Relaxed structures from a DFT study of the C54 TiSi2(001) / 7.7 O atoms per nm² / bcc Mo(110) junction

They can include metastable forms and reference structures, such as a clean host or a free molecule. Learned potentials proposed many of the starting structures, and made any amorphous part.

One of the parted halves (O5Si37Ti20), relaxed in r2SCAN with the first 24 atoms held:
62
Lattice="8.2254 0 0 0.3277 9.4739 0 0 0 37" pbc="T T F"
Si 0.713 1.214 6.5
Si 3.481 1.155 6.5
Ti 6.21 1.184 6.507
Si 7.676 3.523 6.5
Ti 2.179 3.553 6.507
Si 4.908 3.582 6.5
Si 3.645 5.892 6.5
Ti 6.374 5.921 6.507
Si 0.877 5.951 6.5
Ti 2.343 8.29 6.507
Si 5.072 8.319 6.5
Si 7.84 8.26 6.5
Ti 0 0 8.623
Si 2.729 0.03 8.63
Si 1.466 2.339 8.63
Ti 4.195 2.368 8.623
Si 6.923 2.398 8.63
Ti 0.164 4.737 8.623
Si 5.661 4.707 8.63
Si 2.893 4.767 8.63
Si 1.63 7.076 8.63
Ti 4.359 7.105 8.623
Si 7.087 7.135 8.63
Si 5.824 9.444 8.63
Ti 4.108 0.02 10.765
Si 6.817 0.031 10.772
Ti 0.09 2.354 10.81
Si 2.842 2.435 10.767
Si 5.595 2.364 10.831
Si 1.562 4.731 10.751
Ti 4.276 4.726 10.774
Si 6.992 4.749 10.795
Ti 0.246 7.108 10.781
Si 2.979 7.136 10.796
Si 5.736 7.063 10.784
Si 1.712 9.422 10.754
Si 0.909 3.643 12.841
Si 7.571 1.021 12.889
Ti 2.089 1.184 12.873
Si 4.735 1.277 12.876
Si 3.448 3.573 12.939
Si 7.721 5.925 12.905
Si 4.901 5.966 12.877
Si 3.712 8.325 12.921
Ti 6.438 8.264 12.929
Si 0.965 8.359 12.899
Ti 2.153 5.967 12.957
Ti 6.344 3.613 13.072
Si 6.111 0.764 14.717
O 1.905 1.146 14.771
Si 0.364 4.342 15.007
Ti 6.249 5.813 14.981
Si 3.638 6.034 14.967
Si 0.474 6.772 14.997
Si 4.917 8.234 15.021
Ti 4.467 2.677 15.12
O 5.817 3.889 15.062
Ti 2.34 8.654 15.241
O 0.672 3.25 16.195
Ti 1.817 1.765 16.467
O 3.458 2.454 16.662
O 2.015 9.468 16.917

One of the parted halves (Mo57OSi7Ti2), relaxed in r2SCAN with the first 22 atoms held:
67
Lattice="8.2254 0 0 0.3277 9.4739 0 0 0 37" pbc="T T F"
Mo 4.261 0.134 26.24
Mo 7.282 0.995 26.24
Mo 2.077 1.856 26.24
Mo 5.098 2.717 26.24
Mo 8.119 3.579 26.24
Mo 2.915 4.44 26.24
Mo 5.935 5.301 26.24
Mo 0.731 6.162 26.24
Mo 3.752 7.024 26.24
Mo 6.773 7.885 26.24
Mo 1.568 8.746 26.24
Mo 5.772 0.564 28.457
Mo 0.567 1.426 28.457
Mo 3.588 2.287 28.457
Mo 6.609 3.148 28.457
Mo 1.404 4.009 28.457
Mo 4.425 4.871 28.457
Mo 7.446 5.732 28.457
Mo 2.241 6.593 28.457
Mo 5.262 7.454 28.457
Mo 8.283 8.316 28.457
Mo 3.078 9.177 28.457
O 2.681 3.585 16.313
Ti 2.268 2.062 17.29
Ti 7.323 1.085 17.381
Si 2.585 4.854 17.398
Si 5.919 5.809 17.448
Mo 0.459 6.289 17.495
Mo 3.662 7.207 17.476
Si 4.295 0.193 17.615
Si 5.208 2.531 17.649
Si 8.134 3.599 17.645
Si 6.685 8.122 17.584
Si 1.54 8.813 17.616
Mo 4.44 4.865 19.415
Mo 0.604 1.415 19.547
Mo 2.212 6.632 19.546
Mo 5.821 0.557 19.609
Mo 3.616 2.274 19.588
Mo 1.44 4.027 19.605
Mo 7.413 5.711 19.575
Mo 5.209 7.458 19.585
Mo 6.646 3.121 19.674
Mo 8.267 8.322 19.664
Mo 3.07 9.209 19.659
Mo 4.284 0.134 21.822
Mo 7.303 1.001 21.825
Mo 2.064 1.866 21.808
Mo 5.085 2.712 21.814
Mo 8.122 3.586 21.809
Mo 2.926 4.447 21.757
Mo 5.906 5.301 21.796
Mo 0.727 6.153 21.829
Mo 3.743 7.003 21.812
Mo 6.767 7.865 21.822
Mo 1.577 8.74 21.806
Mo 5.776 0.565 24.024
Mo 0.57 1.422 24.015
Mo 3.582 2.294 24.01
Mo 6.608 3.15 24.019
Mo 1.414 4.013 24.025
Mo 4.434 4.872 24.009
Mo 7.451 5.728 24.019
Mo 2.242 6.593 24.018
Mo 5.256 7.448 24.024
Mo 8.274 8.315 24.025
Mo 3.082 9.176 24.02

One of the parted halves (O5Si37Ti20), relaxed in r2SCAN with the first 24 atoms held:
62
Lattice="8.2254 0 0 0.3277 9.4739 0 0 0 37" pbc="T T F"
Si 0.713 1.214 6.5
Si 3.481 1.155 6.5
Ti 6.21 1.184 6.507
Si 7.676 3.523 6.5
Ti 2.179 3.553 6.507
Si 4.908 3.582 6.5
Si 3.645 5.892 6.5
Ti 6.374 5.921 6.507
Si 0.877 5.951 6.5
Ti 2.343 8.29 6.507
Si 5.072 8.319 6.5
Si 7.84 8.26 6.5
Ti 0 0 8.623
Si 2.729 0.03 8.63
Si 1.466 2.339 8.63
Ti 4.195 2.368 8.623
Si 6.923 2.398 8.63
Ti 0.164 4.737 8.623
Si 5.661 4.707 8.63
Si 2.893 4.767 8.63
Si 1.63 7.076 8.63
Ti 4.359 7.105 8.623
Si 7.087 7.135 8.63
Si 5.824 9.444 8.63
Ti 4.265 4.745 10.716
Si 6.972 4.73 10.733
Si 6.846 0.052 10.824
Si 5.591 2.35 10.78
Si 2.819 2.414 10.776
Ti 8.297 2.358 10.759
Si 1.549 4.724 10.803
Ti 0.25 7.132 10.787
Si 2.946 7.108 10.798
Si 5.733 7.101 10.812
Si 1.718 9.453 10.814
Ti 4.437 9.47 10.799
Si 4.842 1.283 12.846
Si 0.898 3.499 12.83
Si 3.561 3.631 12.808
Si 4.96 5.893 12.813
Si 7.643 5.856 12.79
Ti 6.353 3.55 12.936
Si 3.498 8.297 12.873
Si 7.848 1.149 12.998
Ti 2.228 1.265 13.047
Si 0.942 8.332 13.005
Ti 6.485 8.259 13.015
Ti 2.145 5.898 13.079
Si 6.221 1.061 14.72
Si 4.641 7.602 14.755
Si 8.263 4.273 14.861
Si 8.267 6.789 14.885
O 2.577 1.696 15.007
Ti 4.193 2.685 14.963
Ti 6.014 5.467 14.977
Si 3.192 5.52 15.379
Ti 0.761 1.481 15.48
Ti 2.13 7.916 15.627
O 4.43 4.481 15.874
O 0.455 3.218 16.077
O 1.378 9.408 16.402
O 2.584 6.409 16.638

One of the parted halves (Mo57OSi7Ti2), relaxed in r2SCAN with the first 22 atoms held:
67
Lattice="8.2254 0 0 0.3277 9.4739 0 0 0 37" pbc="T T F"
Mo 4.261 0.134 26.24
Mo 7.282 0.995 26.24
Mo 2.077 1.856 26.24
Mo 5.098 2.717 26.24
Mo 8.119 3.579 26.24
Mo 2.915 4.44 26.24
Mo 5.935 5.301 26.24
Mo 0.731 6.162 26.24
Mo 3.752 7.024 26.24
Mo 6.773 7.885 26.24
Mo 1.568 8.746 26.24
Mo 5.772 0.564 28.457
Mo 0.567 1.426 28.457
Mo 3.588 2.287 28.457
Mo 6.609 3.148 28.457
Mo 1.404 4.009 28.457
Mo 4.425 4.871 28.457
Mo 7.446 5.732 28.457
Mo 2.241 6.593 28.457
Mo 5.262 7.454 28.457
Mo 8.283 8.316 28.457
Mo 3.078 9.177 28.457
O 0.396 2.508 16.46
Ti 7.473 1.124 17.333
Ti 2.157 1.934 17.372
Si 5.03 2.365 17.524
Si 2.621 4.743 17.506
Si 6.006 5.724 17.496
Mo 0.473 6.269 17.487
Mo 3.733 7.079 17.478
Si 4.229 0.039 17.618
Si 8.229 3.771 17.564
Si 6.742 8.099 17.554
Si 1.608 8.754 17.64
Mo 6.62 3.136 19.479
Mo 4.438 4.883 19.502
Mo 2.221 6.614 19.519
Mo 5.801 0.557 19.584
Mo 0.606 1.404 19.586
Mo 3.62 2.294 19.632
Mo 1.418 4 19.625
Mo 7.432 5.753 19.624
Mo 5.226 7.465 19.574
Mo 8.27 8.338 19.663
Mo 3.074 9.197 19.682
Mo 4.285 0.135 21.816
Mo 7.282 1.016 21.814
Mo 2.068 1.865 21.831
Mo 5.096 2.713 21.795
Mo 8.112 3.583 21.787
Mo 2.924 4.453 21.777
Mo 5.913 5.291 21.783
Mo 0.734 6.154 21.835
Mo 3.743 7.01 21.821
Mo 6.765 7.88 21.831
Mo 1.576 8.733 21.818
Mo 5.775 0.572 24.022
Mo 0.567 1.424 24.014
Mo 3.588 2.292 24.009
Mo 6.608 3.155 24.013
Mo 1.408 4.008 24.025
Mo 4.436 4.869 24.008
Mo 7.452 5.729 24.021
Mo 2.243 6.59 24.024
Mo 5.259 7.448 24.022
Mo 8.273 8.318 24.023
Mo 3.081 9.177 24.029

One of the parted halves (O4Si36Ti20), relaxed in r2SCAN with the first 24 atoms held:
60
Lattice="8.2254 0 0 0.3277 9.4739 0 0 0 37" pbc="T T F"
Si 0.713 1.214 6.5
Si 3.481 1.155 6.5
Ti 6.21 1.184 6.507
Si 7.676 3.523 6.5
Ti 2.179 3.553 6.507
Si 4.908 3.582 6.5
Si 3.645 5.892 6.5
Ti 6.374 5.921 6.507
Si 0.877 5.951 6.5
Ti 2.343 8.29 6.507
Si 5.072 8.319 6.5
Si 7.84 8.26 6.5
Ti 0 0 8.623
Si 2.729 0.03 8.63
Si 1.466 2.339 8.63
Ti 4.195 2.368 8.623
Si 6.923 2.398 8.63
Ti 0.164 4.737 8.623
Si 5.661 4.707 8.63
Si 2.893 4.767 8.63
Si 1.63 7.076 8.63
Ti 4.359 7.105 8.623
Si 7.087 7.135 8.63
Si 5.824 9.444 8.63
Ti 4.114 0.004 10.761
Si 6.844 0.045 10.805
Si 2.818 2.401 10.76
Si 5.604 2.375 10.801
Ti 8.3 2.359 10.763
Si 1.544 4.72 10.806
Ti 4.268 4.741 10.754
Si 6.971 4.728 10.792
Si 2.956 7.104 10.811
Si 5.749 7.084 10.799
Ti 8.466 7.093 10.76
Si 1.716 9.448 10.77
Si 4.83 1.242 12.817
Si 3.441 3.57 12.809
Si 7.689 5.908 12.844
Si 4.945 5.996 12.844
Si 0.918 8.324 12.847
Si 0.885 3.492 12.873
Si 3.626 8.329 12.853
Ti 2.169 1.205 12.954
Si 7.764 1.159 12.972
Ti 2.165 5.948 13.045
Ti 6.448 8.27 12.99
Ti 6.267 3.565 13.108
Si 6.181 0.807 14.691
Si 4.43 7.418 14.841
Ti 4.203 2.467 14.868
Si 0.416 4.527 14.895
Ti 6.21 5.625 14.94
O 2.518 1.44 14.994
Si 0.345 6.841 14.97
Ti 2.134 8.638 15.012
O 5.476 3.896 15.066
Ti 0.65 1.763 15.376
O 0.718 3.474 16.137
O 0.667 0.167 16.161

One of the parted halves (Mo57O2Si8Ti2), relaxed in r2SCAN with the first 22 atoms held:
69
Lattice="8.2254 0 0 0.3277 9.4739 0 0 0 37" pbc="T T F"
Mo 4.261 0.134 26.24
Mo 7.282 0.995 26.24
Mo 2.077 1.856 26.24
Mo 5.098 2.717 26.24
Mo 8.119 3.579 26.24
Mo 2.915 4.44 26.24
Mo 5.935 5.301 26.24
Mo 0.731 6.162 26.24
Mo 3.752 7.024 26.24
Mo 6.773 7.885 26.24
Mo 1.568 8.746 26.24
Mo 5.772 0.564 28.457
Mo 0.567 1.426 28.457
Mo 3.588 2.287 28.457
Mo 6.609 3.148 28.457
Mo 1.404 4.009 28.457
Mo 4.425 4.871 28.457
Mo 7.446 5.732 28.457
Mo 2.241 6.593 28.457
Mo 5.262 7.454 28.457
Mo 8.283 8.316 28.457
Mo 3.078 9.177 28.457
Si 2.103 6.833 15.728
O 2.748 3.637 16.293
O 0.203 2.574 16.478
Ti 2.072 2.14 17.189
Ti 7.453 1.073 17.349
Si 2.589 4.89 17.362
Mo 0.408 6.329 17.431
Mo 3.789 7.203 17.443
Si 6.002 5.751 17.509
Si 4.198 0.234 17.603
Si 5.188 2.461 17.611
Si 8.089 3.818 17.6
Si 6.558 8.129 17.566
Si 1.622 8.829 17.574
Mo 4.419 4.884 19.421
Mo 1.424 4.03 19.541
Mo 5.808 0.553 19.611
Mo 0.605 1.401 19.596
Mo 3.611 2.283 19.578
Mo 6.652 3.13 19.584
Mo 2.226 6.635 19.559
Mo 8.277 8.328 19.616
Mo 7.404 5.747 19.683
Mo 5.255 7.46 19.676
Mo 3.078 9.196 19.654
Mo 4.279 0.139 21.825
Mo 7.292 1.005 21.817
Mo 2.071 1.874 21.814
Mo 5.088 2.72 21.795
Mo 8.124 3.582 21.8
Mo 2.924 4.447 21.755
Mo 5.919 5.288 21.798
Mo 0.734 6.153 21.827
Mo 3.74 7.003 21.821
Mo 6.768 7.885 21.837
Mo 1.573 8.736 21.813
Mo 5.776 0.571 24.023
Mo 0.573 1.425 24.011
Mo 3.585 2.292 24.006
Mo 6.611 3.15 24.013
Mo 1.411 4.011 24.023
Mo 4.429 4.866 24.009
Mo 7.451 5.729 24.019
Mo 2.244 6.59 24.019
Mo 5.259 7.447 24.024
Mo 8.281 8.319 24.025
Mo 3.083 9.178 24.024

One of the parted halves (O4Si37Ti20), relaxed in r2SCAN with the first 24 atoms held:
61
Lattice="8.2254 0 0 0.3277 9.4739 0 0 0 37" pbc="T T F"
Si 0.713 1.214 6.5
Si 3.481 1.155 6.5
Ti 6.21 1.184 6.507
Si 7.676 3.523 6.5
Ti 2.179 3.553 6.507
Si 4.908 3.582 6.5
Si 3.645 5.892 6.5
Ti 6.374 5.921 6.507
Si 0.877 5.951 6.5
Ti 2.343 8.29 6.507
Si 5.072 8.319 6.5
Si 7.84 8.26 6.5
Ti 0 0 8.623
Si 2.729 0.03 8.63
Si 1.466 2.339 8.63
Ti 4.195 2.368 8.623
Si 6.923 2.398 8.63
Ti 0.164 4.737 8.623
Si 5.661 4.707 8.63
Si 2.893 4.767 8.63
Si 1.63 7.076 8.63
Ti 4.359 7.105 8.623
Si 7.087 7.135 8.63
Si 5.824 9.444 8.63
Ti 4.269 4.742 10.712
Si 6.847 0.055 10.826
Si 2.815 2.396 10.786
Si 5.585 2.351 10.779
Ti 8.295 2.366 10.766
Si 1.539 4.684 10.763
Si 6.982 4.748 10.753
Ti 0.253 7.117 10.791
Si 5.749 7.088 10.796
Si 2.966 7.157 10.777
Si 1.725 9.468 10.843
Ti 4.444 9.469 10.802
Si 3.527 3.657 12.806
Si 4.926 5.895 12.83
Si 4.815 1.312 12.851
Si 0.858 3.528 12.867
Ti 6.335 3.561 12.912
Ti 2.136 5.943 12.888
Si 7.663 5.881 12.858
Si 7.805 1.167 13.013
Si 0.952 8.349 12.957
Si 3.68 8.274 12.973
Ti 6.459 8.271 13.012
Ti 2.224 1.243 13.072
Si 6.146 0.999 14.741
Si 8.046 4.054 14.934
Si 3.617 5.822 14.893
O 2.535 1.814 15.025
Ti 4.183 2.759 14.982
Ti 6.118 5.703 14.96
Si 0.39 6.422 14.987
Si 4.854 8.001 15.105
Ti 2.224 8.11 15.17
Ti 0.737 1.402 15.48
O 4.42 4.586 15.755
O 0.221 3.041 16.178
O 1.419 9.327 16.312

One of the parted halves (Mo57O2Si7Ti2), relaxed in r2SCAN with the first 22 atoms held:
68
Lattice="8.2254 0 0 0.3277 9.4739 0 0 0 37" pbc="T T F"
Mo 4.261 0.134 26.24
Mo 7.282 0.995 26.24
Mo 2.077 1.856 26.24
Mo 5.098 2.717 26.24
Mo 8.119 3.579 26.24
Mo 2.915 4.44 26.24
Mo 5.935 5.301 26.24
Mo 0.731 6.162 26.24
Mo 3.752 7.024 26.24
Mo 6.773 7.885 26.24
Mo 1.568 8.746 26.24
Mo 5.772 0.564 28.457
Mo 0.567 1.426 28.457
Mo 3.588 2.287 28.457
Mo 6.609 3.148 28.457
Mo 1.404 4.009 28.457
Mo 4.425 4.871 28.457
Mo 7.446 5.732 28.457
Mo 2.241 6.593 28.457
Mo 5.262 7.454 28.457
Mo 8.283 8.316 28.457
Mo 3.078 9.177 28.457
O 2.766 3.666 16.286
O 0.233 2.562 16.478
Ti 2.122 2.174 17.195
Ti 7.458 1.084 17.347
Si 2.597 4.906 17.378
Si 5.993 5.78 17.474
Mo 0.45 6.333 17.48
Mo 3.751 7.208 17.489
Si 6.578 8.158 17.55
Si 4.136 0.235 17.625
Si 5.205 2.44 17.613
Si 8.118 3.815 17.6
Si 1.624 8.805 17.643
Mo 4.441 4.877 19.432
Mo 5.799 0.543 19.602
Mo 0.61 1.392 19.588
Mo 3.622 2.283 19.58
Mo 6.665 3.132 19.582
Mo 1.442 4.011 19.554
Mo 7.428 5.757 19.62
Mo 2.22 6.636 19.551
Mo 5.221 7.452 19.618
Mo 8.261 8.335 19.651
Mo 3.071 9.205 19.702
Mo 4.286 0.132 21.827
Mo 7.289 1.007 21.818
Mo 2.068 1.871 21.82
Mo 5.091 2.712 21.796
Mo 8.123 3.585 21.791
Mo 2.924 4.444 21.755
Mo 5.911 5.287 21.792
Mo 0.733 6.149 21.825
Mo 3.74 7 21.823
Mo 6.77 7.874 21.836
Mo 1.571 8.733 21.825
Mo 5.776 0.57 24.024
Mo 0.57 1.425 24.014
Mo 3.586 2.292 24.007
Mo 6.612 3.15 24.014
Mo 1.412 4.011 24.023
Mo 4.434 4.866 24.005
Mo 7.452 5.725 24.019
Mo 2.243 6.588 24.023
Mo 5.259 7.445 24.025
Mo 8.275 8.316 24.022
Mo 3.082 9.175 24.028
